Relaxed structures: P63/mmc NiSb(10-11) on I-42m Cu2CdSiTe4(001)

3 cells of NiSb(10-11) on 2 of Cu2CdSiTe4(001), with [01-1-1] along [110]; the film is strained by +4.2% and −0.1% in the plane and −1.4% along its normal. The learned potential PET-MAD placed the film on the substrate, for up to three pairs of terminations. DFT then relaxed up to 6 Å on each side of the interface, with the rest of the substrate held and the rest of the film rigid, and the same atoms of each slab alone.

The interface (8 Cd, 16 Cu, 30 Ni, 30 Sb, 8 Si and 32 Te atoms), relaxed in r2SCAN+rVV10:
124
Lattice="6.1193 6.1193 0 -6.1193 6.1193 0 0 0 50.4" pbc="T T F"
Te -1.181 1.543 7.519
Te 1.202 4.6 7.516
Cu -3.065 6.151 7.511
Cu 3.054 6.152 7.511
Te -1.181 7.663 7.519
Te 1.202 10.719 7.516
Cd 3.054 3.055 9.056
Cd 3.054 9.174 9.056
Si -0.002 0.001 9.151
Si -0.002 6.121 9.151
Te -1.428 4.713 10.72
Te 4.691 4.713 10.72
Te -4.696 7.525 10.725
Te 1.423 7.525 10.725
Cu 0 3.06 12.073
Cu -3.06 6.119 12.073
Cu 3.06 6.119 12.073
Cu 0 9.179 12.073
Te -1.655 1.655 13.429
Te -4.465 4.465 13.429
Te 1.655 4.465 13.429
Te -1.655 7.774 13.429
Cd 0 0 15.02
Si -3.06 3.06 15.02
Si 3.06 3.06 15.02
Cd 0 6.119 15.02
Te 1.655 1.655 16.611
Te -1.655 4.465 16.611
Te 4.465 4.465 16.611
Te 1.655 7.774 16.611
Cu 0 3.06 17.967
Cu -3.06 6.119 17.967
Cu 3.06 6.119 17.967
Cu 0 9.179 17.967
Te -1.405 1.405 19.323
Te -4.714 4.714 19.323
Te 1.405 4.714 19.323
Te -1.405 7.524 19.323
Si 0 0 20.914
Cd -3.06 3.06 20.914
Cd 3.06 3.06 20.914
Si 0 6.119 20.914
Te 1.405 1.405 22.505
Te -1.405 4.714 22.505
Te 4.714 4.714 22.505
Te 1.405 7.524 22.505
Cu 0 3.06 23.861
Cu -3.06 6.119 23.861
Cu 3.06 6.119 23.861
Cu 0 9.179 23.861
Te 1.574 4.54 25.208
Te 4.529 7.69 25.233
Te -1.648 7.811 25.187
Te 1.639 10.583 25.228
Si 3.091 3.193 26.729
Si 3.008 9.048 26.749
Cd -0.111 6.131 26.889
Cd 0.042 12.192 26.979
Te -4.105 7.682 28.33
Te -1.717 4.305 28.407
Te 4.17 4.695 28.549
Te 1.518 7.853 28.465
Cu 0.676 10.144 29.449
Cu 0.197 2.956 29.456
Ni 2.961 2.97 30.322
Ni 3.002 6.882 30.294
Ni -3.133 4.88 30.419
Sb -0.768 0.906 31.275
Sb -0.808 8.991 31.425
Sb -0.743 4.929 31.464
Ni 0.866 6.973 31.728
Ni 0.855 11.11 31.67
Ni 0.891 2.89 31.774
Sb 2.516 4.946 31.814
Sb -3.547 6.973 31.79
Sb 2.559 8.956 31.78
Ni -1.267 2.884 33.03
Ni 4.862 4.934 32.997
Ni -1.231 6.977 33.089
Sb 1.064 11.063 34.2
Sb 1.045 2.891 34.268
Sb 1.058 6.983 34.253
Ni 2.724 4.946 34.397
Ni -3.393 6.987 34.395
Ni 2.72 9.01 34.409
Sb -1.729 4.922 34.596
Sb 4.415 6.972 34.567
Sb -1.722 9.033 34.588
Ni 0.58 0.857 35.809
Ni 0.58 4.937 35.809
Ni 0.58 9.016 35.809
Sb 2.907 4.938 36.993
Sb -3.212 6.978 36.993
Sb 2.907 9.017 36.993
Ni -1.543 4.937 37.201
Ni 4.577 6.977 37.201
Ni -1.543 9.017 37.201
Sb 0.128 2.897 37.407
Sb 0.128 6.977 37.407
Sb 0.128 11.056 37.407
Ni 2.458 2.898 38.563
Ni -3.662 4.938 38.563
Ni 2.458 6.977 38.563
Sb -1.355 4.936 39.824
Sb 4.764 6.976 39.824
Sb -1.355 9.016 39.824
Ni 0.344 2.898 39.983
Ni 0.344 6.978 39.983
Ni 0.344 11.057 39.983
Sb 1.987 4.938 40.132
Sb -4.132 6.978 40.132
Sb 1.987 9.018 40.132
Ni -1.772 2.896 41.367
Ni 4.347 4.935 41.367
Ni -1.772 6.975 41.367
Sb 0.612 2.893 42.585
Ni 2.143 4.932 42.566
Ni -3.976 6.972 42.566
Sb 0.612 6.972 42.585
Ni 2.143 9.012 42.566
Sb 0.612 11.052 42.585
Sb -2.391 4.936 42.961
Sb 3.729 6.975 42.961
Sb -2.391 9.015 42.961

The strained slab of P63/mmc NiSb(10-11) alone (30 Ni and 30 Sb atoms), relaxed in r2SCAN+rVV10:
60
Lattice="6.1193 6.1193 0 -6.1193 6.1193 0 0 0 25.6" pbc="T T F"
Ni -2.951 4.958 6.639
Ni 3.169 6.997 6.639
Ni -2.95 9.038 6.639
Sb -0.626 0.878 7.332
Sb -0.626 4.958 7.332
Sb -0.626 9.037 7.332
Ni 0.922 2.918 7.751
Sb 2.537 4.958 7.77
Sb -3.582 6.998 7.769
Ni 0.922 6.998 7.751
Sb 2.537 9.037 7.769
Ni 0.922 11.077 7.751
Ni -1.21 2.918 9.013
Ni 4.909 4.957 9.013
Ni -1.21 6.997 9.014
Sb 1.081 2.918 10.241
Sb 1.081 6.997 10.241
Sb 1.081 11.077 10.241
Ni 2.757 4.958 10.366
Ni -3.363 6.998 10.366
Ni 2.757 9.037 10.366
Sb -1.666 4.958 10.541
Sb 4.453 6.997 10.54
Sb -1.666 9.037 10.541
Ni 0.626 0.877 11.786
Ni 0.626 4.957 11.786
Ni 0.626 9.036 11.786
Sb 2.953 4.958 12.97
Sb -3.166 6.998 12.97
Sb 2.953 9.038 12.97
Ni -1.497 4.958 13.178
Ni 4.622 6.997 13.178
Ni -1.497 9.037 13.178
Sb 0.174 2.918 13.384
Sb 0.174 6.997 13.384
Sb 0.174 11.077 13.384
Ni 2.503 2.918 14.54
Ni -3.616 4.958 14.54
Ni 2.503 6.998 14.54
Sb -1.309 4.957 15.8
Sb 4.81 6.996 15.8
Sb -1.309 9.036 15.8
Ni 0.39 2.919 15.96
Ni 0.39 6.998 15.96
Ni 0.39 11.078 15.96
Sb 2.033 4.959 16.109
Sb -4.087 6.999 16.109
Sb 2.033 9.038 16.109
Ni -1.726 2.916 17.344
Ni 4.393 4.956 17.344
Ni -1.726 6.995 17.344
Ni 2.189 4.952 18.543
Ni -3.93 6.992 18.543
Ni 2.189 9.032 18.543
Sb 0.658 2.913 18.562
Sb 0.658 6.993 18.562
Sb 0.658 11.072 18.562
Sb -2.345 4.956 18.938
Sb 3.774 6.996 18.938
Sb -2.345 9.035 18.938

The interface (8 Cd, 16 Cu, 30 Ni, 30 Sb, 8 Si and 32 Te atoms), relaxed in r2SCAN+rVV10:
124
Lattice="6.1193 6.1193 0 -6.1193 6.1193 0 0 0 50.4" pbc="T T F"
Te -1.181 1.543 7.258
Te 1.202 4.6 7.255
Cu -3.065 6.151 7.251
Cu 3.054 6.152 7.251
Te -1.181 7.663 7.258
Te 1.202 10.719 7.255
Cd 3.054 3.055 8.795
Cd 3.054 9.174 8.795
Si -0.002 0.001 8.89
Si -0.002 6.121 8.89
Te -1.428 4.713 10.459
Te 4.691 4.713 10.459
Te -4.696 7.525 10.464
Te 1.423 7.525 10.464
Cu 0 3.06 11.812
Cu -3.06 6.119 11.812
Cu 3.06 6.119 11.812
Cu 0 9.179 11.812
Te -1.655 1.655 13.168
Te -4.465 4.465 13.168
Te 1.655 4.465 13.168
Te -1.655 7.774 13.168
Cd 0 0 14.759
Si -3.06 3.06 14.759
Si 3.06 3.06 14.759
Cd 0 6.119 14.759
Te 1.655 1.655 16.351
Te -1.655 4.465 16.351
Te 4.465 4.465 16.351
Te 1.655 7.774 16.351
Cu 0 3.06 17.706
Cu -3.06 6.119 17.706
Cu 3.06 6.119 17.706
Cu 0 9.179 17.706
Te -1.405 1.405 19.062
Te -4.714 4.714 19.062
Te 1.405 4.714 19.062
Te -1.405 7.524 19.062
Si 0 0 20.654
Cd -3.06 3.06 20.654
Cd 3.06 3.06 20.654
Si 0 6.119 20.654
Te 1.405 1.405 22.245
Te -1.405 4.714 22.245
Te 4.714 4.714 22.245
Te 1.405 7.524 22.245
Cu 0 3.06 23.6
Cu -3.06 6.119 23.6
Cu 3.06 6.119 23.6
Cu 0 9.179 23.6
Te 1.645 4.497 24.917
Te -1.649 7.753 24.927
Te -1.64 1.647 24.952
Te 1.643 10.586 24.969
Si 2.987 3.007 26.483
Si -2.99 3.114 26.55
Cd 6.011 6.012 26.601
Cd 0.104 6.215 26.561
Te 1.437 1.775 28.072
Te -1.761 4.735 28.068
Te 2.003 7.627 28.204
Te -1.667 10.341 28.153
Cu -0.264 8.404 29.174
Cu 0.062 3.551 29.523
Sb 0.118 6.235 30.835
Sb -3.864 6.377 30.939
Sb 4.335 6.361 30.932
Ni 2.186 7.964 31.079
Ni 0.189 1.871 31.335
Sb -1.899 3.402 31.338
Sb 2.284 3.424 31.297
Ni -1.771 7.975 31.265
Sb 0.22 9.624 31.41
Ni 2.247 5.791 32.437
Ni -1.842 5.736 32.501
Ni 0.198 11.914 32.551
Sb -1.85 8.094 33.736
Sb 2.224 8.092 33.654
Sb 0.209 1.968 33.793
Ni -1.831 3.614 33.93
Ni 2.214 3.643 33.902
Ni 0.195 9.75 33.952
Sb -3.866 5.336 34.076
Sb 0.202 5.328 34.053
Sb 4.251 5.326 34.063
Ni -3.868 7.621 35.346
Ni 0.205 7.602 35.308
Ni 4.26 7.609 35.33
Sb -1.839 3.819 36.494
Sb 2.241 3.819 36.494
Sb 0.201 9.939 36.494
Ni -3.879 5.489 36.702
Ni 0.2 5.489 36.702
Ni 4.28 5.489 36.702
Sb 0.2 1.041 36.909
Sb -1.84 7.16 36.909
Sb 2.24 7.16 36.909
Ni 0.2 3.367 38.094
Ni -1.84 9.486 38.094
Ni 2.239 9.486 38.094
Sb -3.879 5.681 39.303
Sb 0.2 5.681 39.303
Sb 4.28 5.681 39.303
Ni 0.202 1.24 39.488
Ni -1.838 7.359 39.488
Ni 2.241 7.359 39.488
Sb -1.838 2.911 39.626
Sb 2.241 2.911 39.626
Sb 0.201 9.031 39.626
Ni -1.842 5.229 40.845
Ni 2.238 5.229 40.845
Ni 0.198 11.348 40.845
Sb 0.198 1.484 42.069
Ni -1.842 3.101 42.128
Ni 2.237 3.101 42.128
Sb -1.842 7.603 42.069
Sb 2.238 7.603 42.069
Ni 0.197 9.221 42.128
Sb -3.88 4.648 42.514
Sb 0.199 4.648 42.514
Sb 4.279 4.648 42.514
Ni -3.881 6.964 43.223
Ni 0.199 6.964 43.223
Ni 4.278 6.964 43.223

The strained slab of P63/mmc NiSb(10-11) alone (30 Ni and 30 Sb atoms), relaxed in r2SCAN+rVV10:
60
Lattice="6.1193 6.1193 0 -6.1193 6.1193 0 0 0 25.6" pbc="T T F"
Sb -3.877 6.471 6.622
Sb 0.203 6.471 6.622
Sb 4.282 6.471 6.622
Sb -1.837 3.493 7.006
Sb 2.243 3.493 7.006
Sb 0.203 9.612 7.006
Ni 0.203 1.941 7.05
Ni -1.837 8.06 7.05
Ni 2.242 8.06 7.05
Ni -1.837 5.825 8.203
Ni 2.243 5.825 8.203
Ni 0.203 11.944 8.203
Sb 0.203 2.026 9.487
Sb -1.837 8.146 9.487
Sb 2.243 8.146 9.487
Ni -1.836 3.686 9.624
Ni 2.243 3.686 9.624
Ni 0.203 9.806 9.624
Sb -3.876 5.395 9.757
Sb 0.203 5.395 9.757
Sb 4.283 5.395 9.757
Ni -3.876 7.671 11.063
Ni 0.203 7.671 11.063
Ni 4.283 7.671 11.063
Sb -1.836 3.879 12.213
Sb 2.244 3.879 12.213
Sb 0.204 9.998 12.213
Ni -3.876 5.548 12.422
Ni 0.203 5.548 12.422
Ni 4.283 5.548 12.422
Sb 0.203 1.1 12.628
Sb -1.837 7.219 12.628
Sb 2.243 7.219 12.628
Ni 0.203 3.426 13.813
Ni -1.837 9.546 13.813
Ni 2.243 9.546 13.813
Sb -3.876 5.74 15.022
Sb 0.203 5.74 15.022
Sb 4.283 5.74 15.022
Ni 0.205 1.299 15.208
Ni -1.835 7.418 15.208
Ni 2.245 7.418 15.208
Sb -1.835 2.971 15.345
Sb 2.244 2.971 15.345
Sb 0.204 9.09 15.345
Ni -1.839 5.288 16.565
Ni 2.241 5.288 16.565
Ni 0.201 11.408 16.565
Sb 0.201 1.543 17.788
Ni -1.839 3.161 17.848
Ni 2.24 3.161 17.848
Sb -1.838 7.662 17.788
Sb 2.241 7.662 17.788
Ni 0.201 9.28 17.848
Sb -3.877 4.707 18.234
Sb 0.202 4.707 18.234
Sb 4.282 4.707 18.234
Ni -3.878 7.023 18.942
Ni 0.202 7.023 18.942
Ni 4.281 7.023 18.942
